Relaxed structures from a DFT study of the asymmetric 43.2° grain boundary (5 -8 4)/(-10 -2 1) (Σ35) in CsCl-type NiAl

They can include metastable forms and reference structures, such as a clean host or a free molecule. Learned potentials proposed many of the starting structures, and made any amorphous part.

A form of the boundary (106 Al and 106 Ni atoms), relaxed in r2SCAN:
212
Lattice="6.4036 0 0.0034 0 13.1234 -0.0113 2.7947 0.853 30.2573" pbc="T T T"
Ni 0 6.562 0
Al 4.496 8.167 0.254
Ni 2.591 9.731 0.441
Al 0.653 11.274 0.514
Ni 5.131 12.819 0.577
Al 3.199 1.233 0.659
Ni 1.274 2.764 0.726
Al 5.754 4.327 0.831
Ni 3.832 5.902 1.025
Al 1.931 7.522 1.31
Ni 6.444 9.116 1.565
Al 4.51 10.667 1.672
Ni 2.576 12.206 1.734
Al 0.652 0.618 1.826
Ni 5.124 2.161 1.871
Al 3.201 3.703 1.961
Ni 1.278 5.25 2.084
Al 5.78 6.879 2.321
Ni 3.862 8.507 2.651
Al 1.948 10.067 2.835
Ni 6.432 11.596 2.93
Al 4.514 13.134 2.972
Ni 2.585 1.547 3.08
Al 0.646 3.079 3.097
Ni 5.127 4.643 3.165
Al 3.202 6.227 3.357
Ni 1.3 7.869 3.678
Al 5.783 9.45 3.961
Ni 3.887 10.995 4.116
Al 1.953 12.516 4.147
Ni 6.455 0.933 4.25
Al 4.507 2.495 4.282
Ni 2.56 4.027 4.307
Al 0.645 5.601 4.417
Ni 5.118 7.172 4.597
Al 3.204 8.85 5.063
Ni 3.881 0.385 5.285
Ni 6.456 3.429 5.433
Ni 1.257 10.437 5.37
Al 5.782 11.932 5.403
Al 1.981 1.871 5.51
Al 4.508 4.928 5.489
Ni 2.549 6.523 5.65
Al 0.657 8.164 6.019
Al 3.233 11.407 6.49
Ni 1.364 12.901 6.522
Al 5.805 1.286 6.576
Al 1.981 4.352 6.641
Ni 5.166 9.803 6.553
Ni 6.43 5.905 6.69
Ni 3.86 2.836 6.77
Al 4.469 7.354 6.872
Ni 3.787 0.532 7.753
Al 5.929 3.733 7.76
Ni 4.126 5.24 7.766
Ni 1.371 2.047 7.956
Al 1.979 6.731 7.996
Al 0.811 10.329 8.108
Ni 6.185 7.994 8.222
Al 3.502 9.263 8.35
Al 4.741 11.655 8.7
Ni 2.315 4.373 8.945
Al 1.92 12.86 8.932
Ni 6.417 5.687 9.156
Al 5.836 1.039 9.252
Ni 4.041 7.108 9.365
Al 3.333 2.276 9.455
Ni 1.62 8.419 9.687
Ni 5.399 9.602 9.858
Ni 2.69 10.784 10.047
Al 7.013 3.433 10.103
Al 4.482 4.748 10.197
Ni 6.569 11.932 10.286
Ni 3.913 13.207 10.451
Al 2.047 6.094 10.594
Ni 1.349 1.259 10.833
Al 5.972 7.396 10.808
Ni 5.119 2.504 11.207
Al 3.446 8.628 11.152
Al 7.233 9.854 11.431
Ni 2.628 3.761 11.472
Al 4.623 11.082 11.613
Ni 6.464 5.13 11.771
Al 2.064 12.284 11.883
Al 5.856 0.365 12.117
Ni 4.006 6.395 12.07
Al 3.263 1.585 12.408
Ni 1.466 7.667 12.382
Al 7.109 2.864 12.72
Ni 5.308 8.918 12.684
Al 4.56 4.143 12.983
Ni 2.742 10.149 12.957
Ni 6.546 11.382 13.196
Al 2.031 5.408 13.281
Ni 3.974 12.578 13.464
Al 5.904 6.697 13.596
Ni 1.376 0.689 13.697
Ni 5.205 1.933 13.927
Al 3.359 7.942 13.913
Ni 2.645 3.19 14.196
Al 7.208 9.202 14.218
Ni 6.486 4.464 14.494
Al 4.648 10.444 14.499
Ni 3.948 5.717 14.806
Al 2.068 11.679 14.758
Al 5.896 12.92 15.012
Ni 1.405 6.975 15.128
Al 3.319 1.03 15.245
Al 7.146 2.271 15.499
Ni 5.267 8.234 15.451
Al 4.566 3.507 15.758
Ni 2.728 9.486 15.762
Al 2.006 4.748 16.039
Ni 6.57 10.76 16.06
Al 5.855 6.009 16.344
Ni 4.009 12.017 16.33
Ni 7.838 13.262 16.56
Al 3.31 7.254 16.661
Ni 5.241 1.372 16.793
Al 7.184 8.542 16.975
Ni 2.669 2.568 17.061
Ni 6.472 3.801 17.3
Al 4.655 9.807 17.273
Al 2.106 11.086 17.537
Ni 3.906 5.032 17.573
Al 5.952 12.366 17.849
Ni 7.749 6.283 17.874
Al 3.358 13.586 18.139
Ni 5.208 7.555 18.186
Al 7.151 1.667 18.374
Ni 2.75 8.82 18.485
Al 4.591 2.868 18.644
Al 1.981 4.097 18.825
Ni 6.587 10.19 18.784
Ni 4.096 11.447 19.05
Al 5.768 5.323 19.104
Al 3.243 6.555 19.449
Ni 7.866 12.692 19.424
Al 7.167 7.856 19.663
Ni 5.302 0.744 19.806
Ni 2.645 2.019 19.97
Al 4.732 9.203 20.06
Ni 6.524 3.166 20.209
Al 2.201 10.517 20.154
Ni 3.815 4.349 20.398
Ni 7.595 5.532 20.57
Al 5.881 11.674 20.801
Ni 5.174 6.842 20.891
Al 3.379 12.911 21.004
Ni 2.797 8.263 21.1
Al 7.294 1.09 21.325
Ni 6.9 9.578 21.311
Al 4.473 2.296 21.556
Al 5.712 4.687 21.906
Ni 3.029 5.956 22.035
Al 8.403 3.621 22.149
Al 7.236 7.219 22.26
Ni 7.843 11.903 22.301
Ni 5.089 8.711 22.491
Al 3.285 10.217 22.497
Ni 5.427 13.419 22.504
Al 4.745 6.596 23.385
Ni 5.355 11.115 23.487
Ni 2.784 8.045 23.566
Al 7.233 9.598 23.615
Ni 7.85 1.049 23.735
Ni 4.048 4.147 23.704
Al 3.409 12.665 23.681
Al 5.981 2.543 23.766
Al 8.558 5.787 24.237
Ni 6.666 7.427 24.607
Al 7.233 12.08 24.747
Al 4.707 9.022 24.767
Ni 2.759 10.522 24.823
Al 3.433 2.018 24.853
Ni 7.957 3.513 24.886
Ni 5.333 13.565 24.971
Al 6.01 5.1 25.194
Ni 4.097 6.778 25.659
Al 8.57 8.349 25.84
Ni 6.654 9.924 25.949
Al 4.708 11.456 25.975
Ni 2.76 13.018 26.006
Al 7.262 1.435 26.109
Ni 5.327 2.955 26.141
Al 3.431 4.5 26.295
Ni 7.915 6.082 26.579
Al 6.012 7.724 26.9
Ni 4.088 9.307 27.091
Al 8.568 10.871 27.159
Ni 6.629 12.403 27.177
Al 4.7 0.816 27.285
Ni 2.782 2.354 27.327
Al 7.266 3.883 27.422
Ni 5.353 5.444 27.605
Al 3.435 7.072 27.935
Ni 7.937 8.701 28.173
Al 6.013 10.248 28.296
Ni 4.09 11.789 28.386
Al 8.563 13.332 28.43
Ni 6.638 1.744 28.523
Al 4.704 3.284 28.585
Ni 2.77 4.835 28.692
Al 7.283 6.429 28.946
Ni 5.382 8.048 29.231
Al 3.46 9.624 29.425
Ni 7.94 11.186 29.53
Al 6.016 12.717 29.598
Ni 4.084 1.132 29.679
Al 8.562 2.676 29.743
Ni 6.623 4.219 29.815
Al 4.719 5.784 30.002

A form of the boundary (107 Al and 107 Ni atoms), relaxed in r2SCAN:
214
Lattice="6.4036 0 -0.0038 0 13.1234 0.0009 1.4701 -3.6347 30.5149" pbc="T T T"
Ni 0 6.562 0
Al 4.474 8.111 0.098
Ni 2.549 9.663 0.173
Al 0.628 11.223 0.323
Ni 5.111 12.805 0.525
Al 3.208 1.273 0.779
Ni 1.308 2.842 0.953
Al 5.779 4.393 1.053
Ni 3.847 5.937 1.159
Al 1.926 7.494 1.228
Ni 6.407 9.035 1.332
Al 4.472 10.599 1.431
Ni 2.549 12.156 1.585
Al 0.651 0.641 1.832
Ni 5.154 2.232 2.067
Al 3.216 3.771 2.208
Ni 1.298 5.328 2.269
Al 5.77 6.875 2.374
Ni 3.838 8.434 2.469
Al 1.907 9.98 2.564
Ni 6.392 11.527 2.663
Al 4.483 0.008 2.881
Ni 2.569 1.613 3.216
Al 0.663 3.168 3.367
Ni 5.141 4.711 3.447
Al 3.216 6.259 3.525
Ni 1.285 7.831 3.608
Al 5.753 9.364 3.691
Ni 3.811 10.912 3.772
Al 1.907 12.48 3.938
Ni 6.424 0.97 4.186
Al 4.498 2.561 4.483
Ni 2.586 4.083 4.642
Al 0.676 5.644 4.632
Ni 5.141 7.213 4.749
Al 3.201 8.777 4.85
Ni 1.248 10.297 4.949
Al 5.702 11.827 4.998
Ni 3.837 0.271 5.174
Al 1.979 1.894 5.701
Al 4.554 5.057 5.847
Ni 2.577 6.654 5.829
Ni 6.457 3.526 5.86
Al 0.669 8.176 6.003
Ni 5.131 9.683 6.064
Ni 1.126 -0.467 6.192
Al 3.156 11.243 6.167
Al 5.723 1.259 6.471
Ni 6.681 6.082 6.937
Al 2.064 4.523 7.007
Al 4.509 7.528 7.082
Ni 4.023 2.973 7.218
Ni 2.53 9.053 7.287
Ni 5.1 12.177 7.294
Ni 2.955 0.504 7.423
Al 0.607 10.528 7.465
Ni 4.847 5.442 8.234
Ni 2.499 6.729 8.332
Al 4.49 9.951 8.378
Al 0.767 -0.133 8.493
Ni 6.463 8.25 8.479
Ni 2.649 11.409 8.474
Al 4.653 0.996 8.828
Al 2.1 2.257 8.791
Al 5.923 3.398 8.823
Al 3.147 4.644 9.477
Al 0.585 5.931 9.47
Ni 5.21 11.933 9.726
Al 4.517 7.261 9.828
Al 2.065 8.673 9.872
Ni 2.699 0.182 10
Ni 6.552 1.368 10.231
Ni 3.947 2.566 10.482
Al 5.953 9.743 10.508
Ni 1.286 3.732 10.635
Ni 5.193 4.968 10.827
Al 3.275 11.005 10.803
Ni 2.542 6.402 11.047
Al 0.777 -0.898 11.114
Ni 6.497 7.57 11.324
Al 4.611 0.394 11.491
Al 2.041 1.656 11.741
Ni 3.878 8.783 11.706
Al 5.843 2.885 11.979
Ni 1.41 10.002 12.046
Al 3.259 4.161 12.176
Ni 5.234 11.279 12.309
Al 0.703 5.389 12.376
Ni 2.653 -0.562 12.647
Al 4.552 6.612 12.621
Ni 6.525 0.704 12.966
Al 1.977 7.838 12.96
Al 5.831 9.08 13.249
Ni 3.949 1.972 13.262
Ni 1.38 3.238 13.461
Al 3.299 10.357 13.578
Ni 5.204 4.479 13.677
Al 0.735 -1.515 13.877
Ni 2.632 5.685 13.942
Al 4.583 -0.249 14.187
Ni 6.462 6.897 14.231
Al 2.03 1.021 14.482
Ni 3.905 8.134 14.498
Al 5.873 2.283 14.75
Ni 1.347 9.4 14.797
Al 3.303 3.527 15.011
Ni 5.207 10.669 15.094
Al 7.129 4.745 15.254
Ni 2.649 -1.178 15.422
Al 4.552 5.964 15.505
Ni 6.508 0.091 15.719
Al 1.982 7.208 15.766
Ni 3.95 1.357 16.018
Al 5.826 8.47 16.034
Ni 1.394 2.594 16.285
Al 3.272 9.74 16.329
Ni 5.224 3.806 16.574
Al 7.12 11.006 16.639
Ni 2.652 5.012 16.839
Al 4.557 -0.866 16.938
Ni 6.476 6.253 17.055
Al 2.024 0.411 17.267
Ni 3.906 7.519 17.254
Ni 1.331 8.787 17.55
Al 5.879 1.653 17.556
Al 3.303 2.879 17.895
Ni 5.203 10.053 17.869
Al 7.152 4.102 18.14
Ni 2.621 -1.788 18.207
Al 4.597 5.329 18.34
Ni 6.446 -0.511 18.47
Al 2.013 6.605 18.537
Ni 3.978 0.708 18.81
Al 5.814 7.834 18.775
Al 3.245 9.097 19.025
Ni 1.358 1.921 19.192
Al 7.079 10.389 19.402
Ni 5.313 3.089 19.469
Al 4.581 -1.514 19.713
Ni 2.662 4.523 19.689
Ni 6.569 5.759 19.881
Al 1.903 -0.252 20.008
Ni 3.908 6.925 20.034
Ni 1.304 8.123 20.285
Ni 5.156 9.309 20.516
Al 5.791 0.818 20.644
Al 3.339 2.23 20.688
Ni 2.645 -2.442 20.79
Al 7.27 3.56 21.046
Al 4.708 4.847 21.039
Al 1.933 6.092 21.693
Al 5.755 7.234 21.725
Al 3.202 8.494 21.688
Ni 5.207 -1.918 22.042
Ni 1.392 1.241 22.037
Al 7.089 9.624 22.023
Al 3.365 -0.46 22.138
Ni 5.357 2.762 22.184
Ni 3.008 4.048 22.282
Al 7.248 -1.037 23.051
Ni 4.9 8.987 23.093
Ni 2.755 -2.686 23.223
Ni 5.325 0.438 23.229
Ni 3.832 6.518 23.298
Al 3.347 1.963 23.434
Al 5.792 4.968 23.509
Ni 1.174 3.409 23.579
Al 2.132 8.232 24.045
Al 4.7 -1.752 24.349
Ni 6.729 9.958 24.324
Ni 2.724 -0.192 24.452
Al 7.187 1.315 24.513
Ni 5.278 2.837 24.687
Al 3.302 4.434 24.669
Ni 1.399 5.965 24.657
Al 5.877 7.597 24.815
Ni 4.018 9.22 25.342
Al 2.154 -2.336 25.518
Ni 6.607 -0.807 25.567
Al 4.654 0.713 25.666
Ni 2.714 2.278 25.767
Al 7.18 3.847 25.884
Ni 5.27 5.408 25.874
Al 3.357 6.93 26.033
Ni 1.431 8.521 26.33
Al 5.948 -2.989 26.578
Ni 4.045 -1.421 26.744
Al 2.102 0.127 26.826
Ni 6.57 1.66 26.908
Al 4.64 3.231 26.991
Ni 2.715 4.78 27.069
Al 7.193 6.323 27.149
Ni 5.286 7.878 27.3
Al 3.372 9.482 27.635
Ni 1.463 -2.036 27.854
Al 5.949 -0.489 27.952
Ni 4.017 1.057 28.047
Al 2.086 2.615 28.142
Ni 6.558 4.163 28.247
Al 4.64 5.72 28.308
Ni 2.701 7.258 28.449
Al 7.204 8.85 28.684
Ni 5.306 -2.665 28.931
Al 3.384 -1.108 29.085
Ni 1.449 0.456 29.184
Al 5.929 1.997 29.288
Ni 4.008 3.554 29.357
Al 2.077 5.098 29.463
Ni 6.548 6.649 29.563
Al 4.648 8.218 29.737
Ni 2.744 -3.314 29.991
Al 7.227 -1.732 30.193
Ni 5.307 -0.172 30.343
Al 3.381 1.38 30.418

A form of the boundary (107 Al and 107 Ni atoms), relaxed in r2SCAN:
214
Lattice="6.4036 0 0.0064 0 13.1234 0.0014 -1.3908 2.7208 30.6018" pbc="T T T"
Ni 0 6.562 0
Al 4.498 8.161 0.238
Ni 2.587 9.73 0.405
Al 0.648 11.267 0.515
Ni 5.131 12.819 0.552
Al 3.199 1.238 0.655
Ni 1.262 2.774 0.745
Al 5.749 4.33 0.872
Ni 3.846 5.895 1.045
Al 1.939 7.515 1.285
Ni 0.043 9.1 1.554
Al 4.518 10.661 1.666
Ni 2.578 12.204 1.721
Al 0.647 0.613 1.824
Ni 5.125 2.156 1.894
Al 3.196 3.703 1.986
Ni 1.275 5.254 2.088
Al 5.776 6.861 2.328
Ni 3.888 8.476 2.615
Al 1.974 10.063 2.801
Ni 2.589 1.545 3.047
Ni 0.028 11.593 2.967
Al 4.501 13.12 2.952
Al 0.628 3.094 3.14
Ni 5.095 4.632 3.25
Al 3.213 6.221 3.36
Ni 1.303 7.843 3.615
Al 5.802 9.444 3.944
Ni 3.932 11.037 4.148
Ni -0.021 0.932 4.156
Al 1.954 12.52 4.152
Al 4.491 2.464 4.335
Ni 2.583 4.029 4.335
Al 0.639 5.583 4.412
Ni 5.138 7.148 4.643
Al 3.25 8.836 4.958
Ni 1.342 10.405 5.264
Ni 3.874 13.47 5.304
Al 1.867 1.88 5.36
Ni -0.096 3.504 5.503
Ni 2.548 6.574 5.565
Al 5.84 12.019 5.564
Al 4.394 4.952 5.734
Al 0.693 8.095 5.95
Ni 5.246 9.708 6.419
Ni 6.093 1.295 6.559
Al 1.835 4.356 6.612
Ni 1.578 12.841 6.55
Ni 3.776 2.703 6.719
Ni -0.002 5.851 6.667
Al 3.326 11.178 6.686
Al 4.463 7.457 6.903
Ni 2.516 8.896 7.309
Al 0.809 10.602 7.681
Al 4.253 13.543 7.692
Ni 2.501 6.371 7.916
Al 1.807 1.711 8.005
Al 5.782 3.13 8.102
Ni 0.088 7.747 8.174
Ni 5.032 11.358 8.601
Al 3.284 4.213 8.703
Ni 2.419 12.496 8.914
Al 0.599 5.451 8.99
Ni -0.098 13.841 9.136
Al 4.508 6.663 9.312
Ni 3.804 2.011 9.492
Al 1.965 8.005 9.559
Al 5.667 9.251 9.713
Al 3.109 10.374 9.807
Ni 1.199 3.214 9.868
Ni 5.149 4.417 10.213
Al 0.535 11.665 10.215
Al 4.394 12.898 10.429
Ni 2.567 5.757 10.478
Al 1.857 1.009 10.732
Ni -0.019 7.095 10.766
Al 5.713 2.226 11.043
Ni 3.818 8.304 11.096
Al 3.155 3.516 11.378
Ni 1.259 9.521 11.354
Ni 5.031 10.755 11.483
Al 0.626 4.81 11.69
Ni 2.491 11.96 11.698
Al 4.475 6.055 11.987
Ni -0.077 13.214 12.01
Ni 3.777 1.317 12.297
Al 1.899 7.322 12.28
Ni 1.228 2.567 12.597
Al 5.734 8.607 12.565
Al 3.159 9.853 12.837
Ni 5.099 3.822 12.884
Al 0.576 11.087 13.08
Ni 2.54 5.106 13.166
Al 4.42 12.304 13.329
Ni -0.029 6.381 13.477
Al 1.865 13.526 13.592
Ni 3.816 7.63 13.794
Al 5.714 1.64 13.878
Al 3.165 2.894 14.145
Ni 1.245 8.893 14.088
Al 0.613 4.152 14.429
Ni 5.073 10.146 14.37
Ni 2.508 11.39 14.646
Al 4.454 5.401 14.715
Ni -0.048 12.619 14.93
Al 1.885 6.658 15.004
Ni 3.793 13.86 15.181
Al -0.68 7.924 15.301
Ni 1.25 1.988 15.422
Al 3.158 9.19 15.599
Ni 5.091 3.228 15.673
Al 0.59 10.447 15.888
Ni 2.535 4.458 15.956
Ni -0.03 5.701 16.233
Al 4.43 11.695 16.173
Ni 3.798 6.955 16.515
Al 1.878 12.954 16.458
Al -0.67 14.207 16.725
Ni 1.227 8.218 16.809
Al 3.178 2.321 17.011
Ni 5.072 9.466 17.126
Al 0.623 3.543 17.273
Ni 2.503 10.741 17.436
Al 4.468 4.761 17.523
Ni -0.056 12.026 17.718
Al 1.884 5.994 17.766
Al -0.691 7.241 18.038
Ni 3.815 13.28 18.006
Al 3.144 8.525 18.323
Ni 1.266 14.53 18.305
Ni 5.121 2.634 18.593
Al 0.568 9.792 18.616
Ni 2.552 3.888 18.905
Al 4.417 11.037 18.913
Ni 0.012 5.092 19.12
Ni 3.784 6.326 19.249
Al 1.888 12.332 19.225
Ni 1.225 7.543 19.507
Al -0.67 13.622 19.56
Ni 5.062 8.752 19.837
Al 3.186 14.838 19.871
Ni 2.476 10.091 20.125
Al 0.649 2.949 20.174
Al 4.508 4.183 20.388
Ni -0.105 11.431 20.39
Ni 3.844 12.634 20.735
Al 1.934 5.473 20.796
Al -0.624 6.596 20.89
Al 3.079 7.843 21.044
Ni 1.239 13.837 21.111
Al 0.535 9.185 21.291
Ni 5.142 2.007 21.466
Al 4.445 10.397 21.613
Ni 2.625 3.351 21.689
Al 1.759 11.635 21.9
Ni 0.011 4.49 22.002
Ni 4.956 8.1 22.428
Al -0.739 12.717 22.501
Al 3.237 14.137 22.598
Ni 2.542 9.476 22.687
Al 0.79 2.304 22.911
Al 4.234 5.245 22.921
Ni 2.528 6.951 23.294
Al 0.58 8.391 23.7
Al 1.717 4.67 23.917
Ni 5.045 9.996 23.936
Ni 1.268 13.144 23.884
Al 3.208 11.491 23.991
Ni -1.05 14.553 24.044
Ni 3.465 3.007 24.053
Ni -0.203 6.14 24.184
Al 4.35 7.753 24.653
Al 0.65 10.896 24.869
Al -0.797 3.829 25.039
Ni 2.496 9.273 25.037
Ni 5.139 12.344 25.1
Al 3.176 13.967 25.242
Ni 1.169 2.378 25.299
Ni 3.701 5.443 25.339
Al 1.793 7.011 25.645
Ni -0.095 8.7 25.96
Al 4.405 10.264 26.191
Ni 2.46 11.818 26.268
Al 0.553 13.383 26.268
Ni 5.064 14.915 26.447
Al 3.09 3.328 26.451
Ni 1.112 4.81 26.455
Al -0.759 6.403 26.659
Ni 3.74 8.005 26.988
Al 1.83 9.627 27.243
Ni -0.051 11.215 27.353
Al 4.415 12.753 27.463
Ni 5.015 4.255 27.636
Ni 2.454 14.302 27.556
Al 0.542 2.727 27.651
Al 3.07 5.784 27.802
Ni 1.155 7.372 27.988
Al -0.733 8.986 28.275
Ni 3.769 10.594 28.515
Al 1.848 12.145 28.617
Ni -0.081 13.692 28.709
Al 4.396 15.235 28.778
Ni 2.466 3.643 28.882
Al 0.526 5.186 28.937
Ni 5.001 6.748 29.049
Al 3.104 8.333 29.318
Ni 1.197 9.953 29.558
Al -0.706 11.517 29.731
Ni 3.781 13.073 29.858
Al 1.844 14.61 29.948
Ni -0.088 3.029 30.051
Al 4.395 4.581 30.088
Ni 2.457 6.117 30.198
Al 0.545 7.686 30.365

A form of the boundary (108 Al and 108 Ni atoms), relaxed in r2SCAN:
216
Lattice="6.4036 0 0.0023 0 13.1234 -0.0144 0.8179 1.0817 30.7987" pbc="T T T"
Ni 0 0 0
Al 4.497 1.61 0.275
Ni 2.582 3.172 0.464
Al 0.648 4.71 0.529
Ni 5.13 6.261 0.552
Al 3.202 7.798 0.644
Ni 1.271 9.325 0.713
Al 5.755 10.889 0.794
Ni 3.829 12.463 0.998
Al 1.918 0.974 1.361
Ni 6.44 2.572 1.624
Al 4.509 4.115 1.694
Ni 2.574 5.64 1.751
Al 0.65 7.184 1.815
Ni 5.137 8.739 1.864
Al 3.197 10.265 1.922
Ni 1.266 11.791 2.047
Al 5.792 0.319 2.331
Ni 3.897 1.958 2.648
Al 1.949 3.484 2.88
Ni 6.438 5.021 2.943
Al 4.506 6.579 2.93
Ni 2.576 8.136 3.047
Al 0.629 9.663 3.137
Ni 5.113 11.211 3.118
Al 3.203 12.792 3.32
Ni 1.252 1.316 3.809
Al 5.809 2.883 4.056
Ni 3.866 4.474 4.136
Al 1.963 5.982 4.133
Ni 6.39 7.551 4.131
Al 4.522 9.071 4.286
Ni 2.6 10.579 4.252
Al 0.633 12.084 4.378
Ni 5.103 0.569 4.602
Al 3.291 2.24 4.985
Ni 3.991 6.99 5.245
Al 5.847 5.462 5.283
Al 1.879 8.443 5.397
Ni 1.291 3.786 5.463
Al 4.519 11.478 5.473
Ni 2.559 13.021 5.54
Ni 6.309 9.919 5.772
Ni 2.05 6.282 6.503
Ni 6.153 7.574 6.644
Al 1.985 10.897 6.571
Ni 0.212 12.536 6.586
Ni 3.821 9.172 6.746
Al 1.496 1.615 6.817
Al 4.405 0.563 6.888
Al 5.579 3.047 7.027
Al 2.996 4.199 7.212
Al 0.336 5.437 7.771
Al 4.178 6.762 7.757
Ni 4.782 11.42 7.792
Al 1.703 8.087 8.13
Ni 2.404 12.759 8.051
Ni 6.19 0.989 8.385
Al 5.619 9.276 8.387
Ni 3.614 2.163 8.457
Ni 1.087 3.297 8.656
Ni 4.832 4.539 8.909
Al 2.984 10.465 8.936
Al 0.426 11.775 9.039
Ni 2.342 5.796 9.133
Ni 6.119 7.111 9.404
Al 4.281 13.052 9.516
Ni 3.595 8.272 9.731
Al 1.734 1.196 9.764
Al 5.532 2.469 10.036
Ni 1.039 9.542 10.094
Al 2.955 3.672 10.247
Ni 4.951 10.787 10.364
Al 0.406 4.905 10.467
Al 4.248 6.136 10.717
Ni 2.312 12.089 10.665
Al 1.676 7.361 10.984
Ni 6.196 13.37 10.984
Ni 3.63 1.506 11.293
Al 5.514 8.603 11.292
Ni 1.068 2.755 11.556
Al 2.979 9.865 11.602
Ni 4.899 4.006 11.781
Al 0.417 11.141 11.892
Ni 2.326 5.229 12.018
Al 4.26 12.392 12.192
Ni 6.169 6.446 12.282
Al 1.705 0.544 12.504
Ni 3.598 7.675 12.562
Al 5.55 1.806 12.794
Ni 1.045 8.924 12.827
Al 2.983 3.063 13.07
Ni 4.894 10.187 13.103
Al 0.419 4.304 13.335
Ni 2.332 11.452 13.402
Al 4.253 5.534 13.593
Ni 6.177 12.717 13.709
Al 1.686 6.761 13.85
Ni 3.626 0.852 14.02
Al 5.53 8.002 14.108
Ni 1.065 2.114 14.32
Al 2.972 9.256 14.379
Ni 4.904 3.365 14.597
Al 0.41 10.508 14.658
Ni 2.339 4.605 14.893
Al 4.249 11.759 14.95
Ni 6.18 5.841 15.166
Al 1.693 13.016 15.248
Ni 3.616 7.086 15.4
Al 5.54 1.155 15.551
Ni 1.053 8.331 15.633
Al 2.984 2.412 15.85
Ni 4.894 9.567 15.906
Al 6.822 3.664 16.142
Ni 2.329 10.806 16.202
Al 4.261 4.916 16.42
Ni 6.167 12.057 16.479
Al 1.702 6.169 16.692
Ni 3.606 13.319 16.779
Al 5.546 7.41 16.949
Ni 1.055 1.454 17.091
Al 2.979 8.637 17.206
Ni 4.9 2.719 17.397
Al 6.814 9.868 17.465
Ni 2.339 3.984 17.696
Al 4.249 11.108 17.729
Ni 6.188 5.248 17.973
Al 1.682 12.365 18.006
Ni 3.634 6.496 18.237
Al 5.527 13.628 18.296
Ni 1.064 7.725 18.518
Al 2.973 1.78 18.608
Ni 4.907 8.943 18.782
Al 6.816 3.031 18.907
Ni 2.333 10.165 19.018
Al 4.254 4.306 19.197
Ni 6.165 11.417 19.244
Al 1.719 5.569 19.508
Ni 3.603 12.665 19.506
Ni 1.036 0.802 19.815
Al 5.556 6.81 19.816
Ni 4.92 2.082 20.134
Al 2.984 8.036 20.083
Al 6.826 9.266 20.333
Ni 2.281 3.384 20.435
Al 4.277 10.499 20.552
Ni 6.193 4.629 20.705
Al 1.7 11.703 20.764
Al 5.498 12.976 21.036
Ni 3.638 5.899 21.069
Al 2.952 1.12 21.284
Ni 1.114 7.06 21.396
Ni 4.89 8.376 21.667
Al 6.807 2.396 21.761
Al 4.248 3.706 21.863
Ni 2.4 9.632 21.89
Ni 6.145 10.874 22.143
Ni 3.619 12.008 22.343
Al 1.613 4.895 22.413
Ni 1.043 13.182 22.414
Ni 4.829 1.413 22.749
Al 5.53 6.084 22.669
Ni 2.451 2.752 23.008
Al 3.055 7.41 23.043
Al 6.896 8.735 23.029
Al 4.237 9.973 23.588
Al 1.654 11.124 23.773
Al 2.827 13.608 23.912
Al 5.737 12.557 23.983
Ni 3.412 5 24.054
Ni 7.02 1.636 24.213
Al 5.247 3.275 24.229
Ni 1.08 6.597 24.156
Ni 5.183 7.889 24.296
Ni 0.924 4.252 25.027
Ni 4.673 1.15 25.26
Al 2.714 2.694 25.327
Ni 5.942 10.385 25.337
Al 5.354 5.728 25.403
Al 1.386 8.709 25.517
Ni 3.242 7.182 25.554
Al 3.941 11.931 25.815
Ni 2.129 13.602 26.197
Al 6.6 2.088 26.422
Ni 4.632 3.592 26.547
Al 2.711 5.101 26.513
Ni 0.842 6.621 26.668
Al 5.27 8.19 26.667
Ni 3.367 9.697 26.663
Al 1.423 11.288 26.744
Ni 5.981 12.856 26.991
Al 4.029 1.379 27.48
Ni 2.12 2.96 27.681
Al 6.603 4.508 27.662
Ni 4.656 6.035 27.752
Al 2.727 7.593 27.87
Ni 0.794 9.15 27.857
Al 5.283 10.687 27.92
Ni 3.336 12.213 28.151
Al 1.441 13.853 28.469
Ni 5.967 2.381 28.753
Al 4.036 3.906 28.878
Ni 2.095 5.433 28.936
Al 6.582 6.988 28.984
Ni 4.658 8.532 29.049
Al 2.723 10.056 29.105
Ni 0.792 11.6 29.175
Al 5.315 13.197 29.439
Ni 3.403 1.708 29.802
Al 1.478 3.282 30.005
Ni 5.962 4.847 30.087
Al 4.03 6.374 30.155
Ni 2.102 7.91 30.247
Al 6.584 9.462 30.271
Ni 4.651 10.999 30.335
Al 2.735 12.561 30.524
